Relaxed point defects in GaSe (R3m)

Each is one defect in a periodic cell, named by the atoms that it adds and removes. Nearby atoms may have rearranged, and its site needn't be the most stable one. Unless it was free, the lattice is the bulk crystal's, which may come from another functional.

Zn in place of one Ga atom (Ga63Se64Zn, charge -1), relaxed in r2SCAN+rVV10:
128
Lattice="-15.0218 0 0 -7.5109 -13.0092 0 -7.5109 -4.3364 16.0601" pbc="T T T"
Ga -22.536 -13.01 0.027
Ga -18.816 -13.033 2.348
Ga -15.018 -13.012 2.332
Ga -11.22 -13.035 2.343
Ga -20.696 -9.777 2.347
Ga -16.902 -9.757 2.335
Ga -13.136 -9.755 2.335
Ga -9.338 -9.778 2.346
Ga -18.779 -6.498 2.332
Ga -15.017 -6.496 2.335
Ga -11.254 -6.497 2.332
Ga -7.506 -6.506 2.34
Ga -16.898 -3.2 2.344
Ga -13.138 -3.197 2.346
Ga -9.388 -3.246 2.341
Ga -5.627 -3.249 2.34
Zn -22.535 -13.011 2.42
Se -18.777 -10.841 3.479
Se -15.019 -10.843 3.49
Se -11.26 -10.841 3.473
Se -16.9 -7.585 3.49
Se -13.135 -7.583 3.489
Se -9.391 -7.585 3.485
Se -5.622 -7.586 3.486
Se -15.018 -4.331 3.475
Se -11.263 -4.341 3.485
Se -7.509 -4.336 3.493
Se -3.751 -4.341 3.484
Se -9.38 -1.076 3.487
Se -5.635 -1.079 3.484
Se -7.506 -10.805 3.552
Se -13.109 -1.099 3.554
Se -1.911 -1.103 3.554
Se -22.534 -13.012 6.77
Se -18.777 -13.01 6.774
Se -15.024 -13.01 6.778
Se -11.27 -13.01 6.775
Se -20.654 -9.758 6.774
Se -16.902 -9.759 6.777
Se -13.146 -9.759 6.777
Se -9.393 -9.759 6.774
Se -18.778 -6.508 6.778
Se -15.023 -6.507 6.777
Se -11.269 -6.507 6.777
Se -7.513 -6.506 6.776
Se -16.901 -3.258 6.775
Se -13.146 -3.257 6.775
Se -9.39 -3.255 6.776
Se -5.637 -3.255 6.776
Ga -20.657 -11.927 7.931
Ga -16.903 -11.927 7.937
Ga -13.144 -11.927 7.937
Ga -9.388 -11.928 7.931
Ga -18.78 -8.675 7.937
Ga -15.023 -8.674 7.936
Ga -11.266 -8.675 7.937
Ga -7.512 -8.677 7.931
Ga -16.901 -5.421 7.938
Ga -13.146 -5.421 7.937
Ga -9.39 -5.422 7.937
Ga -5.635 -5.422 7.937
Ga -15.023 -2.168 7.931
Ga -11.269 -2.168 7.932
Ga -7.513 -2.169 7.937
Ga -3.756 -2.169 7.931
Ga -26.282 -15.174 10.363
Ga -22.526 -15.175 10.363
Ga -18.77 -15.175 10.363
Ga -15.015 -15.174 10.368
Ga -24.404 -11.921 10.362
Ga -20.647 -11.921 10.363
Ga -16.89 -11.921 10.367
Ga -13.138 -11.922 10.367
Ga -22.526 -8.67 10.363
Ga -18.768 -8.667 10.367
Ga -15.015 -8.67 10.367
Ga -11.261 -8.669 10.367
Ga -20.648 -5.417 10.368
Ga -16.893 -5.419 10.367
Ga -13.137 -5.419 10.367
Ga -9.382 -5.418 10.368
Se -22.527 -13.007 11.523
Se -18.77 -13.007 11.524
Se -15.015 -13.007 11.528
Se -11.259 -13.008 11.526
Se -20.649 -9.754 11.525
Se -16.893 -9.755 11.529
Se -13.138 -9.755 11.529
Se -9.382 -9.755 11.526
Se -18.771 -6.502 11.528
Se -15.016 -6.503 11.529
Se -11.261 -6.503 11.528
Se -7.505 -6.505 11.526
Se -13.138 -3.25 11.526
Se -16.894 -3.25 11.525
Se -9.384 -3.249 11.526
Se -5.626 -3.249 11.526
Se -26.3 -15.184 14.824
Se -22.534 -15.173 14.807
Se -18.769 -15.186 14.819
Se -15.024 -15.192 14.776
Se -24.41 -11.926 14.807
Se -20.661 -11.928 14.807
Se -16.903 -11.929 14.814
Se -13.147 -11.928 14.812
Se -22.536 -8.66 14.82
Se -18.783 -8.673 14.814
Se -15.025 -8.673 14.813
Se -11.267 -8.674 14.812
Se -20.668 -5.413 14.776
Se -16.903 -5.419 14.813
Se -13.147 -5.419 14.812
Se -9.38 -5.415 14.77
Ga -24.421 -14.097 15.966
Ga -20.646 -14.099 15.965
Ga -16.866 -14.113 15.969
Ga -13.182 -14.11 15.971
Ga -22.535 -10.829 15.965
Ga -18.78 -10.841 15.966
Ga -15.025 -10.844 15.969
Ga -11.27 -10.842 15.965
Ga -16.905 -7.586 15.969
Ga -13.143 -7.586 15.968
Ga -20.655 -7.547 15.97
Ga -9.394 -7.546 15.967
Ga -18.812 -4.358 15.971
Ga -11.234 -4.36 15.967
Ga -15.025 -4.335 15.965

Zn in place of one Ga atom (Ga63Se64Zn, charge +1), relaxed in r2SCAN+rVV10:
128
Lattice="-15.0218 0 0 -7.5109 -13.0092 0 -7.5109 -4.3364 16.0601" pbc="T T T"
Ga -15.02 -13.005 2.338
Ga -16.885 -9.746 2.343
Ga -13.151 -9.744 2.339
Ga -18.774 -6.504 2.339
Ga -15.018 -6.51 2.343
Ga -11.264 -6.505 2.338
Ga -7.509 -6.506 2.345
Ga -9.382 -3.259 2.349
Ga -5.633 -3.256 2.348
Zn -22.538 -13.004 2.445
Ga -18.761 -13.023 2.357
Ga -11.281 -13.024 2.355
Ga -20.663 -9.73 2.356
Ga -9.378 -9.733 2.354
Ga -16.919 -3.262 2.358
Ga -13.121 -3.257 2.356
Se -18.772 -10.839 3.475
Se -15.017 -10.844 3.499
Se -11.269 -10.839 3.472
Se -7.509 -10.797 3.472
Se -16.898 -7.585 3.504
Se -13.14 -7.585 3.505
Se -9.395 -7.57 3.505
Se -5.622 -7.567 3.508
Se -11.251 -4.352 3.507
Se -3.767 -4.353 3.51
Se -15.018 -4.339 3.488
Se -7.505 -4.341 3.505
Se -13.108 -1.104 3.467
Se -9.366 -1.089 3.5
Se -5.652 -1.088 3.501
Se -1.916 -1.109 3.47
Se -22.538 -13.004 6.777
Se -18.782 -13.01 6.784
Se -15.025 -13.011 6.789
Se -11.272 -13.008 6.78
Se -20.658 -9.753 6.772
Se -16.903 -9.756 6.778
Se -13.146 -9.756 6.777
Se -9.394 -9.753 6.772
Se -18.78 -6.506 6.78
Se -15.023 -6.505 6.781
Se -11.265 -6.506 6.783
Se -7.511 -6.506 6.782
Se -16.904 -3.252 6.783
Se -13.147 -3.252 6.787
Se -9.389 -3.256 6.793
Se -5.636 -3.257 6.789
Ga -20.66 -11.914 7.931
Ga -16.902 -11.919 7.935
Ga -13.146 -11.918 7.938
Ga -9.395 -11.915 7.932
Ga -18.781 -8.674 7.939
Ga -15.023 -8.675 7.938
Ga -11.269 -8.675 7.941
Ga -7.515 -8.676 7.938
Ga -16.903 -5.427 7.936
Ga -13.144 -5.429 7.935
Ga -9.387 -5.43 7.94
Ga -5.634 -5.429 7.94
Ga -15.027 -2.162 7.929
Ga -11.267 -2.168 7.933
Ga -7.51 -2.169 7.938
Ga -3.759 -2.166 7.934
Ga -26.281 -15.169 10.372
Ga -22.53 -15.166 10.368
Ga -18.772 -15.169 10.373
Ga -15.013 -15.173 10.376
Ga -24.406 -11.912 10.367
Ga -20.653 -11.911 10.367
Ga -16.895 -11.914 10.372
Ga -13.134 -11.915 10.373
Ga -22.527 -8.674 10.37
Ga -18.773 -8.67 10.37
Ga -15.016 -8.671 10.369
Ga -11.259 -8.672 10.372
Ga -20.647 -5.423 10.375
Ga -16.894 -5.418 10.371
Ga -13.138 -5.42 10.373
Ga -9.381 -5.424 10.376
Se -22.529 -13.003 11.52
Se -18.775 -13.004 11.52
Se -15.016 -13.007 11.525
Se -11.257 -13.005 11.526
Se -20.65 -9.753 11.533
Se -16.893 -9.753 11.531
Se -13.14 -9.752 11.533
Se -9.383 -9.754 11.535
Se -18.769 -6.502 11.533
Se -15.015 -6.502 11.528
Se -11.26 -6.501 11.534
Se -7.504 -6.505 11.536
Se -9.384 -3.251 11.526
Se -5.625 -3.251 11.528
Se -16.892 -3.247 11.522
Se -13.14 -3.247 11.518
Se -26.283 -15.176 14.829
Se -22.537 -15.174 14.803
Se -18.786 -15.175 14.828
Se -24.411 -11.927 14.802
Se -20.658 -11.926 14.798
Se -16.903 -11.922 14.804
Se -13.147 -11.926 14.807
Se -22.532 -8.682 14.832
Se -18.772 -8.682 14.811
Se -15.024 -8.674 14.816
Se -11.269 -8.68 14.812
Se -16.895 -5.425 14.813
Se -13.152 -5.423 14.812
Se -15.026 -15.18 14.858
Se -20.658 -5.419 14.868
Se -9.388 -5.418 14.863
Ga -24.401 -14.083 15.972
Ga -20.669 -14.083 15.968
Ga -16.909 -14.075 15.975
Ga -13.137 -14.08 15.977
Ga -22.532 -10.857 15.974
Ga -18.782 -10.848 15.971
Ga -15.024 -10.843 15.973
Ga -11.266 -10.848 15.97
Ga -20.642 -7.61 15.978
Ga -16.9 -7.595 15.975
Ga -13.144 -7.595 15.973
Ga -9.397 -7.608 15.978
Ga -18.758 -4.339 15.977
Ga -15.024 -4.33 15.967
Ga -11.286 -4.338 15.975
Ga -7.512 -4.334 16.052

Zn in place of one Ga atom (Ga63Se64Zn, atomic moments summing to 0.7 μB), relaxed in r2SCAN+rVV10:
128
Lattice="-15.0218 0 0 -7.5109 -13.0092 0 -7.5109 -4.3364 16.0601" pbc="T T T"
Ga -0.003 0 0.002
Ga -18.769 -13.021 2.347
Ga -15.017 -13.002 2.329
Ga -11.271 -13.02 2.348
Ga -20.669 -9.745 2.346
Ga -16.888 -9.748 2.336
Ga -13.15 -9.746 2.335
Ga -18.772 -6.504 2.328
Ga -15.019 -6.512 2.336
Ga -11.266 -6.505 2.33
Ga -7.508 -6.505 2.339
Ga -9.385 -3.252 2.34
Ga -16.911 -3.247 2.347
Ga -5.629 -3.25 2.338
Zn -22.54 -13.004 2.44
Ga -9.375 -9.742 2.352
Ga -13.127 -3.249 2.35
Se -18.768 -10.834 3.475
Se -15.019 -10.842 3.497
Se -11.275 -10.833 3.475
Se -7.51 -10.792 3.49
Se -16.9 -7.586 3.499
Se -13.14 -7.584 3.5
Se -9.398 -7.568 3.494
Se -5.62 -7.571 3.491
Se -11.253 -4.355 3.494
Se -3.764 -4.353 3.492
Se -15.019 -4.345 3.481
Se -7.507 -4.336 3.49
Se -13.103 -1.104 3.479
Se -9.364 -1.083 3.491
Se -5.653 -1.083 3.492
Se -1.923 -1.108 3.487
Se -22.538 -13.007 6.777
Se -18.778 -13.009 6.781
Se -15.023 -13.009 6.781
Se -11.273 -13.009 6.776
Se -20.655 -9.754 6.773
Se -16.9 -9.756 6.774
Se -13.147 -9.756 6.773
Se -9.395 -9.755 6.772
Se -18.777 -6.509 6.774
Se -15.023 -6.509 6.773
Se -11.268 -6.509 6.776
Se -7.511 -6.507 6.778
Se -16.903 -3.258 6.777
Se -13.147 -3.257 6.782
Se -9.389 -3.257 6.783
Se -5.635 -3.257 6.78
Ga -20.658 -11.918 7.933
Ga -16.899 -11.919 7.936
Ga -13.146 -11.919 7.937
Ga -9.396 -11.919 7.933
Ga -18.777 -8.674 7.938
Ga -15.022 -8.675 7.937
Ga -11.271 -8.675 7.938
Ga -7.515 -8.677 7.935
Ga -16.9 -5.427 7.935
Ga -13.146 -5.43 7.935
Ga -9.39 -5.429 7.936
Ga -5.631 -5.427 7.936
Ga -15.027 -2.167 7.931
Ga -11.268 -2.17 7.933
Ga -7.51 -2.168 7.935
Ga -3.757 -2.167 7.932
Ga -26.275 -15.168 10.368
Ga -22.528 -15.168 10.366
Ga -18.775 -15.17 10.37
Ga -15.012 -15.17 10.371
Ga -24.403 -11.916 10.366
Ga -20.653 -11.916 10.367
Ga -16.893 -11.915 10.37
Ga -13.131 -11.915 10.37
Ga -22.527 -8.677 10.367
Ga -18.769 -8.671 10.369
Ga -15.014 -8.669 10.368
Ga -11.259 -8.673 10.369
Ga -20.644 -5.422 10.369
Ga -16.89 -5.416 10.368
Ga -13.139 -5.419 10.369
Ga -9.383 -5.423 10.37
Se -22.529 -13.004 11.527
Se -18.773 -13.003 11.524
Se -15.013 -13.004 11.526
Se -11.256 -13.004 11.53
Se -20.648 -9.755 11.532
Se -16.891 -9.752 11.532
Se -13.139 -9.752 11.533
Se -9.384 -9.755 11.535
Se -18.766 -6.502 11.531
Se -15.015 -6.503 11.53
Se -11.263 -6.503 11.531
Se -7.503 -6.506 11.528
Se -16.89 -3.247 11.527
Se -13.142 -3.249 11.524
Se -9.384 -3.249 11.523
Se -5.622 -3.249 11.524
Se -26.284 -15.174 14.826
Se -22.537 -15.171 14.798
Se -18.787 -15.176 14.828
Se -15.028 -15.177 14.85
Se -24.409 -11.927 14.797
Se -20.667 -11.929 14.797
Se -16.908 -11.918 14.805
Se -13.148 -11.917 14.802
Se -22.537 -8.681 14.822
Se -18.773 -8.684 14.807
Se -15.026 -8.675 14.813
Se -11.276 -8.682 14.804
Se -16.892 -5.425 14.804
Se -13.157 -5.423 14.805
Se -9.391 -5.423 14.847
Se -20.658 -5.426 14.856
Ga -24.404 -14.084 15.969
Ga -20.669 -14.086 15.968
Ga -16.907 -14.077 15.981
Ga -13.143 -14.076 15.976
Ga -22.538 -10.851 15.97
Ga -18.79 -10.848 15.965
Ga -15.026 -10.842 15.97
Ga -11.264 -10.847 15.963
Ga -20.647 -7.608 15.978
Ga -16.902 -7.59 15.969
Ga -13.147 -7.59 15.967
Ga -9.403 -7.603 15.976
Ga -18.762 -4.341 15.975
Ga -15.026 -4.327 15.963
Ga -11.283 -4.344 15.975

One interstitial H atom (Ga24HSe24, charge +1), relaxed in r2SCAN+rVV10:
49
Lattice="-7.5109 2.1682 -8.0301 -1.8777 -7.5887 -8.0301 -9.3886 1.0841 8.0301" pbc="T T T"
H -9.416 -5.414 -14.929
Ga -9.396 -5.415 -13.249
Se -9.382 -3.162 -12.498
Se -9.394 -5.42 -9.282
Se -5.64 -5.417 -9.293
Se -11.272 -2.175 -9.283
Se -7.52 -2.173 -9.294
Ga -14.999 -4.311 -8.125
Ga -11.27 -4.339 -8.12
Ga -7.519 -4.337 -8.122
Ga -9.393 -1.111 -8.124
Ga -15 -4.306 -5.694
Ga -11.256 -4.34 -5.691
Ga -7.514 -4.339 -5.687
Ga -3.787 -4.341 -5.694
Ga -13.136 -1.078 -5.694
Ga -9.385 -1.11 -5.693
Ga -5.652 -1.112 -5.695
Se -13.141 -5.417 -4.536
Se -9.382 -5.42 -4.519
Se -5.636 -5.426 -4.516
Se -15.007 -2.162 -4.513
Se -11.264 -2.174 -4.536
Se -7.514 -2.173 -4.516
Se -3.758 -2.175 -4.548
Se -9.463 1.038 -4.464
Se -5.56 1.043 -4.481
Se -13.144 1.088 -4.536
Se -11.267 -4.254 -1.314
Se -7.509 -4.33 -1.265
Se -9.39 -1.082 -1.252
Se -5.646 -1.085 -1.252
Se -1.957 -1.122 -1.31
Se -14.956 2.132 -1.305
Se -11.27 2.168 -1.253
Se -13.154 -1.084 -1.242
Ga -13.171 -3.251 -0.093
Ga -9.361 -3.241 -0.094
Ga -5.631 -3.25 -0.093
Ga -15.041 -0.024 -0.092
Ga -11.268 0.003 -0.092
Ga -7.516 0.003 -0.089
Ga -3.789 0.02 -0.095
Ga -9.353 -3.246 2.337
Ga -11.264 0.004 2.333
Ga -7.51 0.012 2.34
Ga -3.773 0.017 2.336
Se -9.383 -1.085 3.494
Ga -9.396 1.089 7.486

One interstitial H atom (Ga24HSe24, charge -1), loosely relaxed in r2SCAN+rVV10:
49
Lattice="-7.5109 2.1682 -8.0301 -1.8777 -7.5887 -8.0301 -9.3886 1.0841 8.0301" pbc="T T T"
Ga -9.354 -5.434 -13.73
Se -9.318 -3.309 -12.487
Se -5.653 -5.471 -9.346
Se -9.389 -5.412 -9.277
Se -11.272 -2.162 -9.277
Se -7.53 -2.151 -9.31
Ga -15.043 -4.344 -8.127
Ga -11.244 -4.339 -8.128
Ga -7.398 -4.288 -8.104
Ga -9.385 -1.08 -8.126
Ga -4.104 -4.139 -7.97
H -5.55 -3.343 -7.308
Ga -15.023 -4.353 -5.691
Ga -7.494 -4.354 -5.701
Ga -11.249 -4.339 -5.695
Ga -13.132 -1.086 -5.69
Ga -9.372 -1.093 -5.697
Ga -5.603 -1.126 -5.727
Ga -3.674 -4.385 -5.625
Se -7.49 -2.179 -4.553
Se -13.129 -5.423 -4.537
Se -9.391 -5.423 -4.513
Se -5.626 -5.442 -4.512
Se -14.994 -2.181 -4.527
Se -11.251 -2.169 -4.534
Se -3.735 -2.173 -4.51
Se -13.136 1.085 -4.54
Se -9.369 1.072 -4.539
Se -5.613 1.053 -4.525
Se -13.126 -1.037 -1.299
Se -15.036 2.197 -1.257
Se -11.343 -4.295 -1.213
Se -7.531 -4.331 -1.229
Se -9.387 -1.089 -1.228
Se -5.641 -1.096 -1.238
Se -1.874 -1.08 -1.231
Se -11.264 2.172 -1.233
Ga -11.257 -6.439 -0.108
Ga -9.462 -3.281 -0.096
Ga -5.647 -3.259 -0.088
Ga -15.022 -0.041 -0.109
Ga -11.271 -0.002 -0.09
Ga -7.513 0.026 -0.096
Ga -3.757 0.002 -0.095
Ga -9.379 -3.278 2.343
Ga -11.265 -0.009 2.344
Ga -7.51 0.014 2.338
Ga -3.74 0.002 2.339
Se -9.378 -1.097 3.494

One interstitial H atom (Ga24HSe24, atomic moments summing to 0.7 μB), loosely relaxed in r2SCAN+rVV10:
49
Lattice="-7.5109 2.1682 -8.0301 -1.8777 -7.5887 -8.0301 -9.3886 1.0841 8.0301" pbc="T T T"
Ga -9.364 -5.45 -13.726
Se -9.329 -3.301 -12.529
Se -5.662 -5.465 -9.336
Se -9.389 -5.41 -9.276
Se -11.278 -2.161 -9.28
Se -7.535 -2.155 -9.311
Ga -15.032 -4.334 -8.123
Ga -11.254 -4.333 -8.131
Ga -7.437 -4.302 -8.133
Ga -9.396 -1.079 -8.129
Ga -4.101 -4.133 -7.997
H -5.494 -3.332 -7.182
Ga -15.009 -4.352 -5.684
Ga -11.248 -4.336 -5.696
Ga -7.479 -4.34 -5.699
Ga -5.607 -1.158 -5.731
Ga -13.137 -1.091 -5.689
Ga -9.379 -1.097 -5.697
Ga -3.706 -4.375 -5.602
Se -5.611 1.036 -4.556
Se -13.116 -5.424 -4.532
Se -9.379 -5.425 -4.531
Se -5.632 -5.448 -4.52
Se -14.999 -2.185 -4.523
Se -11.254 -2.173 -4.535
Se -7.493 -2.181 -4.55
Se -3.727 -2.174 -4.522
Se -13.137 1.076 -4.534
Se -9.373 1.063 -4.536
Se -5.639 -1.096 -1.251
Se -13.119 -1.03 -1.303
Se -7.536 -4.333 -1.24
Se -9.385 -1.081 -1.238
Se -1.879 -1.078 -1.237
Se -15.035 2.195 -1.241
Se -11.267 2.182 -1.243
Se -11.371 -4.274 -1.148
Ga -11.27 -6.454 -0.102
Ga -9.438 -3.26 -0.094
Ga -5.652 -3.257 -0.094
Ga -15.021 -0.04 -0.135
Ga -11.259 0.014 -0.096
Ga -7.506 0.017 -0.102
Ga -3.764 -0.009 -0.093
Ga -9.362 -3.265 2.344
Ga -11.249 0.002 2.339
Ga -7.498 0.005 2.335
Ga -3.744 -0.019 2.341
Se -9.371 -1.089 3.492

As in place of one Se atom (AsGa64Se63, charge -1), relaxed in r2SCAN+rVV10:
128
Lattice="-15.0218 0 0 -7.5109 -13.0092 0 -7.5109 -4.3364 16.0601" pbc="T T T"
Ga -22.529 -13.007 2.341
Ga -18.774 -13.009 2.338
Ga -15.02 -13.014 2.339
Ga -11.263 -13.01 2.338
Ga -20.653 -9.755 2.337
Ga -16.9 -9.758 2.321
Ga -13.14 -9.759 2.321
Ga -9.383 -9.755 2.337
Ga -18.778 -6.501 2.339
Ga -15.022 -6.501 2.32
Ga -11.257 -6.501 2.338
Ga -7.506 -6.504 2.34
Ga -16.898 -3.25 2.337
Ga -9.386 -3.251 2.341
Ga -5.628 -3.251 2.341
Ga -13.138 -3.249 2.337
Se -18.774 -10.839 3.494
Se -15.021 -10.838 3.486
Se -11.265 -10.84 3.492
Se -7.508 -10.84 3.499
Se -16.895 -7.592 3.486
Se -13.146 -7.591 3.481
Se -9.383 -7.589 3.501
Se -5.631 -7.589 3.502
Se -15.018 -4.338 3.491
Se -11.263 -4.336 3.502
Se -7.508 -4.336 3.5
Se -3.752 -4.336 3.503
Se -13.14 -1.084 3.499
Se -9.388 -1.085 3.503
Se -5.631 -1.084 3.502
Se -1.875 -1.084 3.499
Se -22.536 -13.008 6.814
Se -18.788 -13.01 6.777
Se -15.025 -13.009 6.773
Se -11.26 -13.013 6.779
Se -20.665 -9.762 6.78
Se -16.908 -9.761 6.778
Se -13.142 -9.764 6.78
Se -9.385 -9.767 6.781
Se -18.782 -6.503 6.773
Se -15.029 -6.498 6.78
Se -11.272 -6.506 6.777
Se -7.515 -6.509 6.782
Se -9.395 -3.25 6.78
Se -16.904 -3.243 6.775
Se -13.152 -3.24 6.782
Se -5.632 -3.248 6.784
Ga -16.913 -11.935 7.934
Ga -13.137 -11.937 7.935
Ga -18.794 -8.674 7.932
Ga -15.025 -8.672 7.928
Ga -11.256 -8.679 7.935
Ga -7.515 -8.68 7.948
Ga -16.909 -5.404 7.935
Ga -13.146 -5.405 7.934
Ga -9.394 -5.42 7.933
Ga -5.637 -5.419 7.933
Ga -11.274 -2.161 7.946
Ga -7.516 -2.166 7.934
Ga -3.749 -2.162 7.95
Ga -20.652 -11.921 8.008
Ga -9.394 -11.924 8.011
Ga -15.028 -2.17 8.009
Ga -26.275 -15.166 10.383
Ga -18.793 -15.167 10.379
Ga -15.022 -15.176 10.364
Ga -22.537 -15.046 10.444
Ga -24.302 -11.99 10.445
Ga -20.763 -11.985 10.443
Ga -16.913 -11.939 10.362
Ga -13.125 -11.94 10.363
Ga -22.534 -8.689 10.381
Ga -18.798 -8.674 10.36
Ga -15.019 -8.67 10.359
Ga -11.241 -8.677 10.363
Ga -20.657 -5.416 10.363
Ga -16.905 -5.393 10.363
Ga -13.136 -5.395 10.362
Ga -9.387 -5.417 10.363
Se -18.763 -13.006 11.526
Se -15.021 -13.008 11.513
Se -11.28 -13.007 11.53
Se -16.903 -9.757 11.503
Se -13.138 -9.758 11.506
Se -20.646 -9.745 11.524
Se -9.397 -9.748 11.528
Se -18.778 -6.502 11.512
Se -15.021 -6.497 11.505
Se -11.266 -6.503 11.512
Se -7.512 -6.503 11.517
Se -16.906 -3.261 11.529
Se -13.142 -3.262 11.525
Se -9.387 -3.253 11.517
Se -5.638 -3.253 11.519
As -22.53 -13.005 11.724
Se -26.297 -15.184 14.799
Se -22.541 -15.195 14.8
Se -18.781 -15.183 14.803
Se -15.026 -15.183 14.808
Se -24.427 -11.926 14.795
Se -20.651 -11.925 14.798
Se -16.903 -11.93 14.811
Se -13.15 -11.931 14.81
Se -22.538 -8.676 14.802
Se -18.782 -8.677 14.812
Se -15.026 -8.677 14.818
Se -11.271 -8.68 14.81
Se -20.66 -5.424 14.809
Se -16.906 -5.425 14.811
Se -13.15 -5.426 14.812
Se -9.393 -5.425 14.81
Ga -24.415 -14.096 15.949
Ga -20.667 -14.096 15.948
Ga -22.54 -10.851 15.947
Ga -16.905 -14.099 15.966
Ga -13.146 -14.099 15.966
Ga -18.783 -10.846 15.97
Ga -15.025 -10.849 15.971
Ga -11.27 -10.848 15.971
Ga -20.662 -7.594 15.966
Ga -16.907 -7.59 15.971
Ga -13.144 -7.592 15.972
Ga -9.392 -7.595 15.967
Ga -18.783 -4.336 15.967
Ga -15.028 -4.34 15.972
Ga -11.272 -4.338 15.967
Ga -7.515 -4.34 15.97

One Ga vacancy (Ga31Se32), relaxed in r2SCAN+rVV10:
63
Lattice="7.5109 -4.3364 -8.03 0 8.6728 -8.03 15.0218 8.6728 -8.03" pbc="T T T"
Se 20.637 11.942 -20.543
Se 11.333 6.498 -17.368
Se 18.71 6.498 -17.368
Se 15.022 6.527 -17.31
Se 13.164 9.81 -17.293
Se 16.879 9.81 -17.293
Se 15.022 13.112 -17.2
Ga 20.584 7.708 -16.359
Ga 13.152 7.622 -16.163
Ga 16.892 7.622 -16.163
Ga 18.764 10.914 -16.174
Ga 15.022 10.908 -16.115
Ga 11.338 4.414 -16.022
Ga 18.705 4.414 -16.022
Ga 13.169 14.149 -15.962
Ga 7.511 4.759 -15.856
Ga 9.414 7.492 -13.948
Ga 15.022 4.327 -13.691
Ga 13.137 7.578 -13.726
Ga 16.906 7.578 -13.726
Ga 11.229 10.796 -13.733
Ga 15.022 10.872 -13.681
Ga 11.266 4.279 -13.588
Ga 18.777 4.279 -13.588
Se 7.511 5.893 -13.572
Ga 13.116 14.15 -13.536
Se 9.324 9.611 -12.679
Se 11.224 6.533 -12.591
Se 15.022 6.513 -12.555
Se 18.819 6.533 -12.591
Se 13.128 9.749 -12.58
Se 16.915 9.749 -12.58
Se 13.197 3.233 -12.496
Se 16.846 3.233 -12.496
Se 9.407 3.269 -12.513
Se 11.209 12.928 -12.528
Se 15.022 12.998 -12.475
Se 7.511 -2.044 -9.393
Se 5.592 1.219 -9.406
Se 9.43 1.219 -9.406
Se 7.511 4.421 -9.287
Se 3.701 4.455 -9.216
Se 11.32 4.455 -9.216
Se 5.623 7.623 -9.249
Se 9.399 7.623 -9.249
Se 1.771 7.764 -8.903
Se 13.25 7.764 -8.903
Ga 9.46 -0.964 -8.329
Ga 7.511 2.217 -8.223
Ga 11.279 2.241 -8.144
Ga 5.632 5.466 -8.084
Ga 9.389 5.466 -8.084
Ga 7.511 8.702 -8.097
Ga 1.853 5.476 -7.932
Ga 5.608 -1.18 -5.918
Ga 7.511 2.123 -5.784
Ga 3.792 2.123 -5.703
Ga 5.641 5.417 -5.646
Ga 9.381 5.417 -5.646
Ga 1.905 5.477 -5.506
Se 5.698 0.938 -4.649
Se 7.511 4.257 -4.56
Se 3.813 4.255 -4.498
